Relaxed crystal structures

Sc2SbP (P63/mmc), relaxed in r2SCAN:
{"group": "P6_3/mmc", "cell": {"a": 3.92, "c": 13.232}, "sites": [["Sc", "4f", "1/3", "2/3", 0.6095], ["Sb", "2c", "1/3", "2/3", 0.25], ["P", "2a", 0, 0, 0]]}

Sc35FeSb18P18 (P3m1), relaxed in r2SCAN:
{"group": "P3m1", "cell": {"a": 11.709, "c": 13.262}, "sites": [["Sc", "1a", 0, 0, 0], ["Sc", "1a", 0, 0, 0.2812], ["Sc", "1b", "1/3", "2/3", 0.2815], ["Sc", "1b", "1/3", "2/3", 0.9993], ["Sc", "1c", "2/3", "1/3", 0.2841], ["Sc", "3d", 0.1112, 0.8888, 0.4994], ["Sc", "3d", 0.1112, 0.8888, 0.7816], ["Sc", "3d", 0.4441, 0.5559, 0.5001], ["Sc", "3d", 0.4459, 0.5541, 0.7827], ["Sc", "3d", 0.7764, 0.2236, 0.7844], ["Sc", "3d", 0.7779, 0.2221, 0.5003], ["Sc", "6e", 0.3339, 0.0007, 0.9996], ["Sc", "6e", 0.3349, 0.0015, 0.2807], ["Fe", "1c", "2/3", "1/3", 0.9907], ["Sb", "1a", 0, 0, 0.6406], ["Sb", "1b", "1/3", "2/3", 0.6423], ["Sb", "1c", "2/3", "1/3", 0.6413], ["Sb", "3d", 0.1112, 0.8888, 0.1407], ["Sb", "3d", 0.4447, 0.5553, 0.1401], ["Sb", "3d", 0.774, 0.226, 0.1369], ["Sb", "6e", 0.3332, 0.0003, 0.6411], ["P", "3d", 0.2221, 0.7779, 0.3899], ["P", "3d", 0.2222, 0.7778, 0.8907], ["P", "3d", 0.5554, 0.4446, 0.3916], ["P", "3d", 0.557, 0.443, 0.8932], ["P", "3d", 0.8886, 0.1114, 0.3901], ["P", "3d", 0.8887, 0.1113, 0.891]]}

Sc35CuSb18P18 (P3m1), relaxed in r2SCAN:
{"group": "P3m1", "cell": {"a": 11.702, "c": 13.329}, "sites": [["Sc", "1a", 0, 0, 0], ["Sc", "1a", 0, 0, 0.2813], ["Sc", "1b", "1/3", "2/3", 0.0001], ["Sc", "1b", "1/3", "2/3", 0.282], ["Sc", "1c", "2/3", "1/3", 0.9956], ["Sc", "3d", 0.1111, 0.8889, 0.4996], ["Sc", "3d", 0.111, 0.889, 0.7822], ["Sc", "3d", 0.4442, 0.5558, 0.7811], ["Sc", "3d", 0.4453, 0.5547, 0.4999], ["Sc", "3d", 0.7773, 0.2227, 0.499], ["Sc", "3d", 0.7782, 0.2218, 0.7808], ["Sc", "6e", 0.335, 0.0018, 0.2817], ["Sc", "6e", 0.3346, 0.0016, 0.9998], ["Cu", "1c", "2/3", "1/3", 0.3508], ["Sb", "1a", 0, 0, 0.6404], ["Sb", "1b", "1/3", "2/3", 0.6403], ["Sb", "1c", "2/3", "1/3", 0.6411], ["Sb", "3d", 0.1112, 0.8888, 0.1408], ["Sb", "3d", 0.4448, 0.5552, 0.1412], ["Sb", "3d", 0.7745, 0.2255, 0.1411], ["Sb", "6e", 0.0004, 0.3327, 0.6407], ["P", "3d", 0.2222, 0.7778, 0.3905], ["P", "3d", 0.2221, 0.7779, 0.8913], ["P", "3d", 0.5547, 0.4453, 0.3924], ["P", "3d", 0.5552, 0.4448, 0.8889], ["P", "3d", 0.8887, 0.1113, 0.3903], ["P", "3d", 0.889, 0.111, 0.8906]]}

Sc35GaSb18P18 (P3m1), no spin, relaxed in r2SCAN:
{"group": "P3m1", "cell": {"a": 11.759, "c": 13.218}, "sites": [["Sc", "1a", 0, 0, 0], ["Sc", "1a", 0, 0, 0.2828], ["Sc", "1b", "1/3", "2/3", 0.2827], ["Sc", "1b", "1/3", "2/3", 0.9995], ["Sc", "1c", "2/3", "1/3", 0.2771], ["Sc", "3d", 0.1112, 0.8888, 0.5004], ["Sc", "3d", 0.1109, 0.8891, 0.7813], ["Sc", "3d", 0.4446, 0.5554, 0.5009], ["Sc", "3d", 0.4454, 0.5546, 0.7814], ["Sc", "3d", 0.7769, 0.2231, 0.7848], ["Sc", "3d", 0.7774, 0.2226, 0.5003], ["Sc", "6e", 0.331, -0.0028, 0.9998], ["Sc", "6e", 0.3343, 0, 0.2821], ["Ga", "1c", "2/3", "1/3", 1.0118], ["Sb", "1a", 0, 0, 0.6409], ["Sb", "1b", "1/3", "2/3", 0.6418], ["Sb", "1c", "2/3", "1/3", 0.6427], ["Sb", "3d", 0.1107, 0.8893, 0.142], ["Sb", "3d", 0.444, 0.556, 0.1408], ["Sb", "3d", 0.7809, 0.2191, 0.1392], ["Sb", "6e", 0.3336, 0.0011, 0.6415], ["P", "3d", 0.2222, 0.7778, 0.3916], ["P", "3d", 0.2224, 0.7776, 0.8898], ["P", "3d", 0.5561, 0.4439, 0.3907], ["P", "3d", 0.5563, 0.4437, 0.8958], ["P", "3d", 0.8886, 0.1114, 0.3913], ["P", "3d", 0.8889, 0.1111, 0.8911]]}

Sc35FeSb18P18 (P3m1), relaxed in PBEsol:
{"group": "P3m1", "cell": {"a": 11.4, "c": 13.337}, "sites": [["Sc", "1a", 0, 0, 0], ["Sc", "1a", 0, 0, 0.2827], ["Sc", "1b", "1/3", "2/3", 0.284], ["Sc", "1b", "1/3", "2/3", 0.9976], ["Sc", "1c", "2/3", "1/3", 0.2927], ["Sc", "3d", 0.1113, 0.8887, 0.4972], ["Sc", "3d", 0.1109, 0.8891, 0.785], ["Sc", "3d", 0.4433, 0.5567, 0.4989], ["Sc", "3d", 0.4484, 0.5516, 0.7878], ["Sc", "3d", 0.7757, 0.2243, 0.7882], ["Sc", "3d", 0.7784, 0.2216, 0.4987], ["Sc", "6e", 0.3339, 0.0014, 0.9987], ["Sc", "6e", 0.3369, 0.0027, 0.2826], ["Fe", "1c", "2/3", "1/3", 0.9831], ["Sb", "1a", 0, 0, 0.641], ["Sb", "1b", "1/3", "2/3", 0.6467], ["Sb", "1c", "2/3", "1/3", 0.6416], ["Sb", "3d", 0.1122, 0.8878, 0.1419], ["Sb", "3d", 0.4449, 0.5551, 0.14], ["Sb", "3d", 0.7677, 0.2323, 0.1328], ["Sb", "6e", 0.333, 0.0002, 0.6423], ["P", "3d", 0.2219, 0.7781, 0.3896], ["P", "3d", 0.2221, 0.7779, 0.8917], ["P", "3d", 0.5547, 0.4453, 0.3938], ["P", "3d", 0.5597, 0.4403, 0.8971], ["P", "3d", 0.8884, 0.1116, 0.3893], ["P", "3d", 0.8887, 0.1113, 0.8922]]}

Sc35IrSb18P18 (P3m1), relaxed in r2SCAN:
{"group": "P3m1", "cell": {"a": 11.703, "c": 13.218}, "sites": [["Sc", "1a", 0, 0, 0], ["Sc", "1a", 0, 0, 0.2791], ["Sc", "1b", "1/3", "2/3", 0.2804], ["Sc", "1b", "1/3", "2/3", 0.9973], ["Sc", "1c", "2/3", "1/3", 0.2886], ["Sc", "3d", 0.1113, 0.8887, 0.4974], ["Sc", "3d", 0.111, 0.889, 0.7805], ["Sc", "3d", 0.4436, 0.5564, 0.4997], ["Sc", "3d", 0.4476, 0.5524, 0.7821], ["Sc", "3d", 0.775, 0.225, 0.7854], ["Sc", "3d", 0.7784, 0.2216, 0.4994], ["Sc", "6e", 0.3331, 0.0003, 0.9988], ["Sc", "6e", 0.3366, 0.0016, 0.2786], ["Ir", "1c", "2/3", "1/3", 0.9879], ["Sb", "1a", 0, 0, 0.6388], ["Sb", "1b", "1/3", "2/3", 0.6438], ["Sb", "1c", "2/3", "1/3", 0.6404], ["Sb", "3d", 0.1117, 0.8883, 0.1401], ["Sb", "3d", 0.4445, 0.5555, 0.1379], ["Sb", "3d", 0.7693, 0.2307, 0.1304], ["Sb", "6e", 0.333, 0.0006, 0.6404], ["P", "3d", 0.2222, 0.7778, 0.3882], ["P", "3d", 0.2222, 0.7778, 0.8892], ["P", "3d", 0.555, 0.445, 0.3916], ["P", "3d", 0.5585, 0.4415, 0.894], ["P", "3d", 0.8879, 0.1121, 0.3868], ["P", "3d", 0.8886, 0.1114, 0.8903]]}

Sc35NbSb18P18 (P3m1), relaxed in r2SCAN:
{"group": "P3m1", "cell": {"a": 11.715, "c": 13.242}, "sites": [["Sc", "1a", 0, 0, 0], ["Sc", "1a", 0, 0, 0.2813], ["Sc", "1b", "1/3", "2/3", 0.0002], ["Sc", "1b", "1/3", "2/3", 0.2813], ["Sc", "1c", "2/3", "1/3", 0.2823], ["Sc", "3d", 0.1112, 0.8888, 0.5002], ["Sc", "3d", 0.1114, 0.8886, 0.7818], ["Sc", "3d", 0.4441, 0.5559, 0.5006], ["Sc", "3d", 0.4458, 0.5542, 0.7839], ["Sc", "3d", 0.777, 0.223, 0.7832], ["Sc", "3d", 0.7778, 0.2222, 0.5003], ["Sc", "6e", 0.3339, 0.0002, 0.2813], ["Sc", "6e", 0.3339, 0.001, 0.9999], ["Nb", "1c", "2/3", "1/3", 0.9947], ["Sb", "1a", 0, 0, 0.6407], ["Sb", "1b", "1/3", "2/3", 0.6431], ["Sb", "1c", "2/3", "1/3", 0.6405], ["Sb", "3d", 0.1111, 0.8889, 0.1407], ["Sb", "3d", 0.445, 0.555, 0.1408], ["Sb", "3d", 0.7756, 0.2244, 0.1374], ["Sb", "6e", 0.3339, 0.0002, 0.6414], ["P", "3d", 0.2222, 0.7778, 0.3906], ["P", "3d", 0.2222, 0.7778, 0.8915], ["P", "3d", 0.5556, 0.4444, 0.3908], ["P", "3d", 0.5579, 0.4421, 0.893], ["P", "3d", 0.8886, 0.1114, 0.3903], ["P", "3d", 0.8888, 0.1112, 0.8908]]}

Sc35AlSb18P18 (P3m1), relaxed in r2SCAN:
{"group": "P3m1", "cell": {"a": 11.747, "c": 13.212}, "sites": [["Sc", "1a", 0, 0, 0], ["Sc", "1a", 0, 0, 0.2822], ["Sc", "1b", "1/3", "2/3", 0.0003], ["Sc", "1b", "1/3", "2/3", 0.2826], ["Sc", "1c", "2/3", "1/3", 0.0028], ["Sc", "3d", 0.111, 0.889, 0.5009], ["Sc", "3d", 0.1113, 0.8887, 0.7822], ["Sc", "3d", 0.4443, 0.5557, 0.7818], ["Sc", "3d", 0.4456, 0.5544, 0.5], ["Sc", "3d", 0.7773, 0.2227, 0.4991], ["Sc", "3d", 0.7776, 0.2224, 0.7822], ["Sc", "6e", 0.0015, 0.3327, 0.2819], ["Sc", "6e", 0.3346, 0.001, 0.0011], ["Al", "1c", "2/3", "1/3", 0.2825], ["Sb", "1a", 0, 0, 0.6416], ["Sb", "1b", "1/3", "2/3", 0.6397], ["Sb", "1c", "2/3", "1/3", 0.6404], ["Sb", "3d", 0.1108, 0.8892, 0.1406], ["Sb", "3d", 0.4444, 0.5556, 0.1418], ["Sb", "3d", 0.7773, 0.2227, 0.1442], ["Sb", "6e", 0.3336, 0.0005, 0.641], ["P", "3d", 0.2223, 0.7777, 0.3919], ["P", "3d", 0.2221, 0.7779, 0.8916], ["P", "3d", 0.5557, 0.4443, 0.8914], ["P", "3d", 0.5584, 0.4416, 0.3861], ["P", "3d", 0.8889, 0.1111, 0.3912], ["P", "3d", 0.8886, 0.1114, 0.8914]]}

Sc35InSb18P18 (P3m1), relaxed in r2SCAN:
{"group": "P3m1", "cell": {"a": 11.773, "c": 13.237}, "sites": [["Sc", "1a", 0, 0, 0], ["Sc", "1a", 0, 0, 0.2825], ["Sc", "1b", "1/3", "2/3", 0.0001], ["Sc", "1b", "1/3", "2/3", 0.2832], ["Sc", "1c", "2/3", "1/3", 0.0047], ["Sc", "3d", 0.1109, 0.8891, 0.5015], ["Sc", "3d", 0.111, 0.889, 0.7823], ["Sc", "3d", 0.4443, 0.5557, 0.5025], ["Sc", "3d", 0.4449, 0.5551, 0.7818], ["Sc", "3d", 0.7774, 0.2226, 0.4996], ["Sc", "3d", 0.7776, 0.2224, 0.7823], ["Sc", "6e", 0.0014, 0.3348, 0.9997], ["Sc", "6e", 0.0026, 0.3338, 0.283], ["In", "1c", "2/3", "1/3", 0.2728], ["Sb", "1a", 0, 0, 0.6417], ["Sb", "1b", "1/3", "2/3", 0.6424], ["Sb", "1c", "2/3", "1/3", 0.6404], ["Sb", "3d", 0.1108, 0.8892, 0.1409], ["Sb", "3d", 0.4442, 0.5558, 0.142], ["Sb", "3d", 0.7832, 0.2168, 0.1401], ["Sb", "6e", 0.3331, 0.0006, 0.6416], ["P", "3d", 0.2224, 0.7776, 0.3929], ["P", "3d", 0.2224, 0.7776, 0.8907], ["P", "3d", 0.5539, 0.4461, 0.3913], ["P", "3d", 0.556, 0.444, 0.8919], ["P", "3d", 0.8888, 0.1112, 0.3916], ["P", "3d", 0.8887, 0.1113, 0.8912]]}

CaSc35Sb18P18 (P3m1), relaxed in r2SCAN:
{"group": "P3m1", "cell": {"a": 11.768, "c": 13.3}, "sites": [["Ca", "1a", 0, 0, 0], ["Sc", "1a", 0, 0, 0.2813], ["Sc", "1b", "1/3", "2/3", 0.2814], ["Sc", "1b", "1/3", "2/3", 0.9995], ["Sc", "1c", "2/3", "1/3", 0.2813], ["Sc", "1c", "2/3", "1/3", 0.9995], ["Sc", "3d", 0.1112, 0.8888, 0.5001], ["Sc", "3d", 0.1113, 0.8887, 0.7805], ["Sc", "3d", 0.4441, 0.5559, 0.4998], ["Sc", "3d", 0.4444, 0.5556, 0.781], ["Sc", "3d", 0.7764, 0.2236, 0.7792], ["Sc", "3d", 0.7782, 0.2218, 0.4998], ["Sc", "6e", 0.3344, 0.0001, 0.2824], ["Sc", "6e", 0.3335, 0.0008, 0.9989], ["Sb", "1a", 0, 0, 0.6406], ["Sb", "1b", "1/3", "2/3", 0.6408], ["Sb", "1c", "2/3", "1/3", 0.6377], ["Sb", "3d", 0.1148, 0.8852, 0.145], ["Sb", "3d", 0.4444, 0.5556, 0.1402], ["Sb", "3d", 0.7777, 0.2223, 0.1404], ["Sb", "6e", 0.0005, 0.3341, 0.6399], ["P", "3d", 0.2222, 0.7778, 0.8903], ["P", "3d", 0.2226, 0.7774, 0.3912], ["P", "3d", 0.5557, 0.4443, 0.391], ["P", "3d", 0.5556, 0.4444, 0.8901], ["P", "3d", 0.8846, 0.1154, 0.8851], ["P", "3d", 0.8889, 0.1111, 0.3909]]}
